Relaxed surfaces of ZrSi (Cmcm)

Miller indices refer to the conventional cell with roughly a = 3.7 Å, b = 9.9 Å, c = 3.7 Å. A slab's termination, or an adsorbate's site, needn't be the most stable one. Unless it was free, the lattice is the bulk crystal's, which may come from another functional.

A (111) slab (12 Si and 12 Zr atoms), relaxed in PBEsol:
24
Lattice="5.2801 0 0 -1.3183 5.1172 0 0 0 28.6368" pbc="T T F"
Si 0.107 4.832 7.435
Zr 1.328 2.362 7.782
Si 3.924 3.03 8.145
Zr 3.977 0.314 8.274
Si 0.034 2.066 10.064
Zr 0.02 4.775 10.214
Zr 2.627 2.709 10.733
Si 3.887 0.306 10.939
Si 4.036 4.434 12.601
Zr 0.03 2.034 12.786
Zr 1.307 5.099 13.313
Si 2.58 2.697 13.47
Si 4.026 1.709 15.167
Zr 3.98 4.424 15.324
Zr 1.295 2.372 15.851
Si 1.251 5.09 16.035
Si 2.718 4.1 17.698
Zr 3.978 1.698 17.904
Zr -0.013 4.748 18.422
Si 1.291 2.34 18.573
Zr 2.628 4.092 20.362
Si 2.681 1.376 20.492
Zr -0.003 2.044 20.854
Si -0.1 4.692 21.202

A (010) slab (6 Si and 6 Zr atoms), relaxed in PBEsol:
12
Lattice="3.7311 0 0 0 3.742 0 0 0 27.7477" pbc="T T F"
Zr 0 0.935 7.676
Si 1.866 2.806 7.917
Si 1.866 0.935 9.709
Zr 0 2.806 10.338
Zr 1.866 0.935 12.439
Si 0 2.806 13.087
Si 0 0.935 14.661
Zr 1.866 2.806 15.308
Zr 0 0.935 17.41
Si 1.866 2.806 18.039
Si 1.866 0.935 19.83
Zr 0 2.806 20.071

A (101) slab (16 Si and 16 Zr atoms), relaxed in PBEsol:
32
Lattice="5.2843 0 0 0 9.8791 0 0 0 24.2474" pbc="T T F"
Si 4.584 5.73 7.435
Si 1.942 9.089 7.435
Zr 1.999 6.402 7.639
Zr 4.641 8.416 7.639
Si 3.328 0.823 8.597
Si 0.686 4.116 8.597
Zr 0.688 1.367 8.857
Zr 3.33 3.572 8.857
Si 1.965 5.69 10.182
Zr 4.627 6.377 10.157
Zr 1.985 8.442 10.157
Si 4.607 9.129 10.182
Zr 3.315 1.437 11.42
Zr 0.673 3.503 11.42
Si 0.676 0.781 11.465
Si 3.319 4.158 11.465
Si 4.631 5.721 12.783
Zr 1.992 6.376 12.828
Zr 4.635 8.442 12.828
Si 1.989 9.098 12.783
Si 3.343 0.75 14.066
Zr 0.68 1.437 14.091
Zr 3.323 3.502 14.091
Si 0.701 4.189 14.066
Zr 4.62 6.307 15.39
Zr 1.978 8.512 15.39
Si 1.979 5.763 15.65
Si 4.621 9.056 15.65
Zr 3.309 1.463 16.608
Zr 0.667 3.477 16.608
Si 0.724 0.79 16.813
Si 3.366 4.149 16.813

A (001) slab (8 Si and 8 Zr atoms), relaxed in PBEsol:
16
Lattice="3.7311 0 0 -1.8655 4.9395 0 0 0 28.0969" pbc="T T F"
Si 0 4.282 7.422
Zr 0 1.417 7.633
Zr 1.866 3.5 9.337
Si 1.866 0.758 9.376
Zr 0 1.421 11.244
Si 0 4.151 11.236
Si 1.866 0.771 13.115
Zr 1.866 3.509 13.112
Zr 0 1.43 14.984
Si 0 4.168 14.982
Si 1.866 0.788 16.861
Zr 1.866 3.519 16.853
Si 0 4.181 18.721
Zr 0 1.44 18.759
Zr 1.866 3.522 20.464
Si 1.866 0.657 20.675
